Relaxed structures from a DFT study of interstitial H in amorphous In-Ga-Zn oxide (In:Ga:Zn = 3:2:1)

They can include metastable forms and reference structures, such as a clean host or a free molecule. Learned potentials proposed many of the starting structures, and made any amorphous part.

A periodic cell (Ga24HIn36O102Zn12, charge -1), relaxed in HSE06:
175
Lattice="13.0278 0 0 0 13.0278 0 0 0 13.0278" pbc="T T T"
Ga 2.724 5.656 0.078
O 7.606 5.739 0.128
In 3.616 0.857 0.312
O 8.949 0.97 0.34
O 7.038 2.796 0.326
O 8.569 10.159 0.275
In 6.16 11.053 0.263
O 4.423 6.086 0.693
O 9.72 7.884 0.702
O 3.918 3.02 0.821
Ga 10.383 9.736 0.845
In 12.735 5.134 0.868
O 11.029 11.469 0.993
Ga 2.775 10.647 1.153
O 5.795 12.918 1.171
In 10.493 2.325 1.344
O 1.737 4.846 1.331
In 7.643 8.356 1.346
O 1.088 9.956 1.318
Zn 7.575 4.385 1.57
O 0.511 12.705 1.712
In 7.469 1.156 1.848
O 3.481 8.677 1.843
O 11.661 3.863 1.968
Ga 2.617 3.358 2.099
O 6.421 10.071 2.051
O 9.251 5.504 2.238
O 3.197 0.743 2.334
O 1.057 2.435 2.291
O 12.321 6.594 2.372
In 12.629 10.969 2.422
O 8.693 2.822 2.492
Ga 4.899 6.051 2.497
O 11.131 9.419 2.643
O 3.835 11.117 2.597
In 10.355 7.274 2.673
Ga 1.437 0.746 2.838
O 6.087 4.701 2.822
Ga 4.91 9.385 2.83
O 5.861 7.601 2.884
O 11.276 1.387 3.033
O 8.522 8.235 3.244
O 8.495 12.827 3.225
In 4.891 12.876 3.188
Zn 2.698 7.828 3.456
O 6.194 1.492 3.569
O 3.479 6.077 3.628
In 12.549 2.989 3.65
O 3.433 3.237 3.733
Ga 10.189 0.205 3.884
In 9.201 4.287 3.924
O 1.018 10.95 4.193
O 11.374 11.81 4.155
In 5.484 3.334 4.285
Zn 7.695 11.4 4.316
O 0.759 4.51 4.389
In 12.8 6.366 4.375
O 3.999 9.228 4.449
Zn 2.91 11.059 4.408
In 7.138 7.386 4.542
O 1.154 7.888 4.518
O 0.74 0.935 4.563
O 11.074 4.175 4.734
O 5.86 11.686 4.748
O 10.966 7.573 4.806
In 10.728 9.711 4.796
O 3.601 12.895 5.004
Zn 7.805 1.481 5.069
O 7.53 3.529 5.115
In 2.689 4.694 5.065
O 8.607 5.985 5.299
O 9.665 1.094 5.397
O 9.004 10.61 5.414
In 12.919 12.132 5.529
In 2.203 1.18 6.032
O 6.074 6.132 5.971
O 6.74 8.879 5.958
In 1.14 9.232 6.005
O 4.47 3.855 6.095
In 4.857 9.723 6.246
O 12.329 10.203 6.218
Ga 5.172 12.888 6.19
O 6.553 0.991 6.427
Ga 7.413 4.938 6.366
Ga 11.56 4.43 6.488
O 12.599 5.962 6.495
O 2.583 6.057 6.637
In 9.975 6.98 6.647
O 2.798 10.331 6.594
Zn 10.607 1.486 7.014
O 12.13 2.786 6.998
O 1.882 2.941 7.106
Zn 4.485 6.066 7.066
O 1.081 12.748 7.12
O 10.245 8.894 7.333
O 3.824 0.81 7.38
O 10.148 5.07 7.445
O 5.09 11.447 7.441
In 9.035 10.67 7.541
Ga 1.06 6.309 7.646
Ga 6.87 8.246 7.7
O 0.657 8.182 7.789
In 3.875 3.015 7.914
O 4.991 8.002 7.858
O 7.481 4.216 8.012
O 8.242 7.11 8.03
In 3.029 11.903 8.036
Zn 7.184 1.657 8.115
Zn 11.957 9.307 8.083
O 11.321 0.074 8.154
O 9.105 1.846 8.236
Ga 0.38 3.095 8.297
O 7.268 9.791 8.614
O 4.43 4.992 8.826
O 0.668 4.894 8.874
In 9.339 3.832 9.043
O 5.607 2.356 9.061
In 0.012 12.727 9.137
O 2.534 7.126 9.321
In 9.516 12.888 9.277
Ga 4.068 8.225 9.448
O 12.316 10.614 9.415
In 5.952 11.181 9.46
O 7.252 12.989 9.464
O 11.295 3.692 9.624
In 6.32 4.329 9.743
O 4.054 9.992 9.702
O 1.847 12.039 9.656
O 0.272 1.894 9.751
O 3.08 2.393 9.789
Ga 8.57 7.041 9.867
Zn 0.998 8.262 9.858
O 12.289 7.451 10.072
O 4.429 12.511 10.114
Ga 4.511 1.297 10.151
Ga 3.475 5.742 10.217
H 7.088 0.302 10.35
O 6.937 6.356 10.293
In 12.103 5.433 10.421
O 9.749 5.791 10.512
O 7.936 3.222 10.559
O 9.178 8.524 10.793
O 9.896 1.187 10.947
O 4.485 7.188 10.975
O 9.717 11.469 10.967
In 1.647 2.96 11.143
In 2.949 11.125 11.138
In 11.581 2.454 11.236
O 1.303 9.636 11.249
Ga 12.639 10.499 11.193
Ga 8.534 10.138 11.42
O 6.805 10.82 11.362
O 2.619 4.802 11.48
Zn 10.968 7.92 11.459
O 5.396 4.648 11.613
O 12.679 12.298 11.582
O 4.967 1.566 11.902
O 12.975 3.996 11.855
Ga 6.263 6.346 12.023
Ga 8.548 2.372 12.052
O 11.585 6.193 12.483
O 11.843 9.353 12.467
In 10.448 12.704 12.48
O 1.748 1.509 12.556
O 9.953 3.501 12.612
Ga 5.355 3.205 12.721
O 2.094 7.336 12.713
In 9.605 5.626 12.8
O 4.151 10.237 12.787
O 6.239 8.043 12.857
In 4.114 8.139 12.925
O 2.472 12.107 12.948
Ga 0.483 0.243 12.975
O 11.857 1.285 12.975
Zn 0.731 8.638 13.017
